Relaxed crystal structures

Sr2Y2CP2 (P63/mmc), relaxed in r2SCAN:
{"group": "P6_3/mmc", "cell": {"a": 4.61, "c": 20.776}, "sites": [["Sr", "2a", 0, 0, 0], ["Sr", "2c", "1/3", "2/3", 0.25], ["Y", "4f", "1/3", "2/3", 0.64], ["C", "2d", "1/3", "2/3", 0.75], ["P", "4f", "1/3", "2/3", 0.0906]]}

Sr2Y2CP2 (I4/mmm), relaxed in r2SCAN:
{"group": "I4/mmm", "cell": {"a": 4.719, "c": 15.698}, "sites": [["C", "2a", 0, 0, 0], ["Y", "4c", 0, 0.5, 0], ["Sr", "4e", 0, 0, 0.1733], ["P", "4e", 0, 0, 0.3739]]}

Sr2Y2CP2 (Cmce), relaxed in r2SCAN:
{"group": "Cmce", "cell": {"a": 15.767, "b": 6.681, "c": 6.681}, "sites": [["Sr", "8d", 0.1725, 0, 0], ["Y", "8f", 0, 0.2201, 0.2798], ["C", "4a", 0, 0, 0], ["P", "8d", 0.3718, 0, 0]]}

Sr2Y2CP2 (R-3m), relaxed in r2SCAN:
{"group": "R-3m", "cell": {"a": 4.063, "c": 40.604}, "sites": [["C", "3a", 0, 0, 0], ["Y", "6c", 0, 0, 0.3658], ["P", "6c", 0, 0, 0.261], ["Sr", "6c", 0, 0, 0.1143]]}

Sr2Y2CP2 (Pnma), relaxed in r2SCAN:
{"group": "Pnma", "cell": {"a": 12.452, "b": 4.008, "c": 14.377}, "sites": [["P", "4c", 0.7773, 0.25, 0.6286], ["C", "4c", 0.4523, 0.25, 0.1044], ["P", "4c", 0.4223, 0.25, 0.6255], ["Sr", "4c", 0.2334, 0.25, 0.194], ["Y", "4c", 0.1154, 0.25, 0.4841], ["Y", "4c", 0.4897, 0.25, 0.807], ["Sr", "4c", 0.4059, 0.25, 0.4195]]}

Sr2Y2CP2 (Cc), relaxed in r2SCAN:
{"group": "Cc", "cell": {"a": 8.427, "b": 13.468, "c": 7.235, "beta": 125.04}, "sites": [["C", "4a", 0.0625, 0.0407, 0.125], ["Y", "4a", 0.8068, -0.0116, 0.6874], ["Y", "4a", 0.3044, 0.0284, 1.0347], ["Sr", "4a", 0.0767, 0.8071, 0.081], ["Sr", "4a", 0.384, 0.7304, 0.9211], ["P", "4a", 0.6699, 0.8514, 0.9033], ["P", "4a", 0.5011, 0.8738, 0.3111]]}

Sr2Y2CP2 (C2/m), relaxed in r2SCAN:
{"group": "C2/m", "cell": {"a": 7.214, "b": 4.056, "c": 27.2, "beta": 91.11}, "sites": [["C", "4i", 0.9245, 0, 0.012], ["Y", "4i", 0.6393, 0, 0.0585], ["P", "4i", 0.3052, 0, 0.1164], ["Y", "4i", 0.9793, 0, 0.1762], ["P", "4i", 0.6501, 0, 0.2347], ["Sr", "4i", 0.3248, 0, 0.2971], ["Sr", "4i", 0.6567, 0, 0.4342]]}

Sr2Y2CP2 (Cm), relaxed in r2SCAN:
{"group": "Cm", "cell": {"a": 7.155, "b": 4.056, "c": 27.348, "beta": 91.46}, "sites": [["C", "2a", 0.922, 0, 0.012], ["C", "2a", 0.0681, 0, 0.9861], ["Y", "2a", 0.6341, 0, 0.058], ["P", "2a", 0.3006, 0, 0.1158], ["Y", "2a", 0.9762, 0, 0.1754], ["P", "2a", 0.6474, 0, 0.234], ["Y", "2a", 0.3209, 0, 0.2936], ["P", "2a", 0.9933, 0, 0.3525], ["Y", "2a", 0.6666, 0, 0.4119], ["P", "2a", 0.3396, 0, 0.4709], ["Sr", "2a", 1.0146, 0, 0.5325], ["Sr", "2a", 0.3532, 0, 0.6693], ["Sr", "2a", 0.0409, 0, 0.8007], ["Sr", "2a", 0.3731, 0, 0.9359]]}

Sr2Y2CP2 (P4mm), relaxed in r2SCAN:
{"group": "P4mm", "cell": {"a": 4.032, "c": 123.984}, "sites": [["Y", "1a", 0, 0, 0], ["P", "1b", 0.5, 0.5, -0.0004], ["Y", "1b", 0.5, 0.5, 0.0227], ["P", "1a", 0, 0, 0.0229], ["Y", "1a", 0, 0, 0.0457], ["P", "1b", 0.5, 0.5, 0.0457], ["Y", "1b", 0.5, 0.5, 0.0686], ["P", "1a", 0, 0, 0.0686], ["Y", "1a", 0, 0, 0.0915], ["P", "1b", 0.5, 0.5, 0.0915], ["Y", "1b", 0.5, 0.5, 0.1144], ["P", "1a", 0, 0, 0.1144], ["Y", "1a", 0, 0, 0.1373], ["P", "1b", 0.5, 0.5, 0.1373], ["Y", "1b", 0.5, 0.5, 0.1602], ["P", "1a", 0, 0, 0.1602], ["Y", "1a", 0, 0, 0.1831], ["P", "1b", 0.5, 0.5, 0.1831], ["Y", "1b", 0.5, 0.5, 0.206], ["P", "1a", 0, 0, 0.206], ["Y", "1a", 0, 0, 0.2289], ["P", "1b", 0.5, 0.5, 0.2289], ["Y", "1b", 0.5, 0.5, 0.2518], ["P", "1a", 0, 0, 0.2518], ["Y", "1a", 0, 0, 0.2747], ["P", "1b", 0.5, 0.5, 0.2746], ["Y", "1b", 0.5, 0.5, 0.2976], ["P", "1a", 0, 0, 0.2975], ["Y", "1a", 0, 0, 0.3205], ["P", "1b", 0.5, 0.5, 0.3204], ["Y", "1b", 0.5, 0.5, 0.3434], ["P", "1a", 0, 0, 0.3433], ["Y", "1a", 0, 0, 0.3663], ["P", "1b", 0.5, 0.5, 0.3662], ["Y", "1b", 0.5, 0.5, 0.3892], ["P", "1a", 0, 0, 0.3891], ["Y", "1a", 0, 0, 0.4121], ["P", "1b", 0.5, 0.5, 0.412], ["Y", "1b", 0.5, 0.5, 0.4349], ["P", "1a", 0, 0, 0.4352], ["Sr", "1a", 0, 0, 0.4603], ["C", "1b", 0.5, 0.5, 0.4552], ["C", "1b", 0.5, 0.5, 0.4653], ["Sr", "1b", 0.5, 0.5, 0.4875], ["C", "1a", 0, 0, 0.4826], ["C", "1a", 0, 0, 0.4927], ["Sr", "1a", 0, 0, 0.514], ["C", "1b", 0.5, 0.5, 0.5107], ["C", "1b", 0.5, 0.5, 0.5209], ["Sr", "1b", 0.5, 0.5, 0.5425], ["Sr", "1a", 0, 0, 0.569], ["Sr", "1b", 0.5, 0.5, 0.5957], ["Sr", "1a", 0, 0, 0.6225], ["Sr", "1b", 0.5, 0.5, 0.6494], ["Sr", "1a", 0, 0, 0.6764], ["Sr", "1b", 0.5, 0.5, 0.7034], ["Sr", "1a", 0, 0, 0.7304], ["Sr", "1b", 0.5, 0.5, 0.7574], ["Sr", "1a", 0, 0, 0.7845], ["Sr", "1b", 0.5, 0.5, 0.8115], ["Sr", "1a", 0, 0, 0.8386], ["Sr", "1b", 0.5, 0.5, 0.8656], ["Sr", "1a", 0, 0, 0.8927], ["Sr", "1b", 0.5, 0.5, 0.92], ["Sr", "1a", 0, 0, 0.9482], ["C", "1b", 0.5, 0.5, 0.9416], ["C", "1b", 0.5, 0.5, 0.9517], ["Sr", "1b", 0.5, 0.5, 0.9747], ["C", "1a", 0, 0, 0.9696], ["C", "1a", 0, 0, 0.9797]]}

Sr2Y2CP2 (P4/nmm), relaxed in r2SCAN:
{"group": "P4/nmm", "origin": 2, "cell": {"a": 4.032, "c": 49.389}, "sites": [["Y", "2c", 0.25, 0.25, 0.0287], ["P", "2c", 0.25, 0.25, 0.9713], ["Y", "2c", 0.25, 0.25, 0.9139], ["P", "2c", 0.25, 0.25, 0.0863], ["Y", "2c", 0.25, 0.25, 0.1435], ["P", "2c", 0.25, 0.25, 0.8564], ["Y", "2c", 0.25, 0.25, 0.7994], ["P", "2c", 0.25, 0.25, 0.2018], ["Sr", "2c", 0.25, 0.25, 0.2617], ["C", "2c", 0.25, 0.25, 0.7474], ["C", "2c", 0.25, 0.25, 0.7218], ["Sr", "2c", 0.25, 0.25, 0.6676], ["Sr", "2c", 0.25, 0.25, 0.3994], ["Sr", "2c", 0.25, 0.25, 0.5336]]}

Sr2C (P4/mmm), relaxed in r2SCAN:
{"group": "P4/mmm", "cell": {"a": 4.051, "c": 13.148}, "sites": [["Sr", "1a", 0, 0, 0], ["C", "2h", 0.5, 0.5, 0.0486], ["Sr", "2h", 0.5, 0.5, 0.2509], ["Sr", "1b", 0, 0, 0.5]]}

Sr2Y2CP2 (P4/mmm), relaxed in r2SCAN:
{"group": "P4/mmm", "cell": {"a": 4.031, "c": 123.995}, "sites": [["Sr", "1a", 0, 0, 0], ["C", "2h", 0.5, 0.5, 0.0051], ["Y", "2h", 0.5, 0.5, 0.0254], ["P", "2g", 0, 0, 0.0249], ["Y", "2g", 0, 0, 0.0481], ["P", "2h", 0.5, 0.5, 0.0482], ["Y", "2h", 0.5, 0.5, 0.0711], ["P", "2g", 0, 0, 0.0711], ["Y", "2g", 0, 0, 0.0941], ["P", "2h", 0.5, 0.5, 0.0939], ["Y", "2h", 0.5, 0.5, 0.1168], ["P", "2g", 0, 0, 0.1172], ["Sr", "2g", 0, 0, 0.1421], ["C", "2h", 0.5, 0.5, 0.1371], ["C", "2h", 0.5, 0.5, 0.1472], ["Y", "2h", 0.5, 0.5, 0.1675], ["P", "2g", 0, 0, 0.1671], ["Y", "2g", 0, 0, 0.1902], ["P", "2h", 0.5, 0.5, 0.1904], ["Y", "2h", 0.5, 0.5, 0.2132], ["P", "2g", 0, 0, 0.2132], ["Y", "2g", 0, 0, 0.2361], ["P", "2h", 0.5, 0.5, 0.2361], ["Y", "2h", 0.5, 0.5, 0.2588], ["P", "2g", 0, 0, 0.2593], ["Sr", "2g", 0, 0, 0.2832], ["C", "2h", 0.5, 0.5, 0.2795], ["C", "2h", 0.5, 0.5, 0.2897], ["Sr", "2h", 0.5, 0.5, 0.3113], ["Sr", "2g", 0, 0, 0.3384], ["Sr", "2h", 0.5, 0.5, 0.3654], ["Sr", "2g", 0, 0, 0.3925], ["Sr", "2h", 0.5, 0.5, 0.4195], ["Sr", "2g", 0, 0, 0.4464], ["Sr", "2h", 0.5, 0.5, 0.4733], ["Sr", "1b", 0, 0, 0.5]]}

Sr2Y2CP2 (I4/mmm), relaxed in r2SCAN+rVV10:
{"group": "I4/mmm", "cell": {"a": 4.705, "c": 15.639}, "sites": [["C", "2a", 0, 0, 0], ["Y", "4c", 0, 0.5, 0], ["Sr", "4e", 0, 0, 0.1736], ["P", "4e", 0, 0, 0.3738]]}

Sr2Y2CP2 (P4/nmm), relaxed in r2SCAN+rVV10:
{"group": "P4/nmm", "origin": 2, "cell": {"a": 4.018, "c": 49.186}, "sites": [["Y", "2c", 0.25, 0.25, 0.0288], ["P", "2c", 0.25, 0.25, 0.9712], ["Y", "2c", 0.25, 0.25, 0.9138], ["P", "2c", 0.25, 0.25, 0.0864], ["Y", "2c", 0.25, 0.25, 0.1438], ["P", "2c", 0.25, 0.25, 0.8562], ["Y", "2c", 0.25, 0.25, 0.799], ["P", "2c", 0.25, 0.25, 0.2021], ["Sr", "2c", 0.25, 0.25, 0.2622], ["C", "2c", 0.25, 0.25, 0.7471], ["C", "2c", 0.25, 0.25, 0.7214], ["Sr", "2c", 0.25, 0.25, 0.6672], ["Sr", "2c", 0.25, 0.25, 0.3997], ["Sr", "2c", 0.25, 0.25, 0.5335]]}

Sr2Y2CP2 (P4mm), relaxed in r2SCAN:
{"group": "P4mm", "cell": {"a": 4.024, "c": 24.646}, "sites": [["Sr", "1a", 0, 0, 0], ["Sr", "1a", 0, 0, 0.2676], ["Sr", "1b", 0.5, 0.5, 0.1339], ["Sr", "1b", 0.5, 0.5, 0.4086], ["Y", "1a", 0, 0, 0.5305], ["Y", "1a", 0, 0, 0.7587], ["Y", "1b", 0.5, 0.5, 0.644], ["Y", "1b", 0.5, 0.5, 0.8704], ["C", "1a", 0, 0, 0.376], ["C", "1a", 0, 0, 0.4273], ["P", "1a", 0, 0, 0.6458], ["P", "1a", 0, 0, 0.879], ["P", "1b", 0.5, 0.5, 0.529], ["P", "1b", 0.5, 0.5, 0.7605]]}
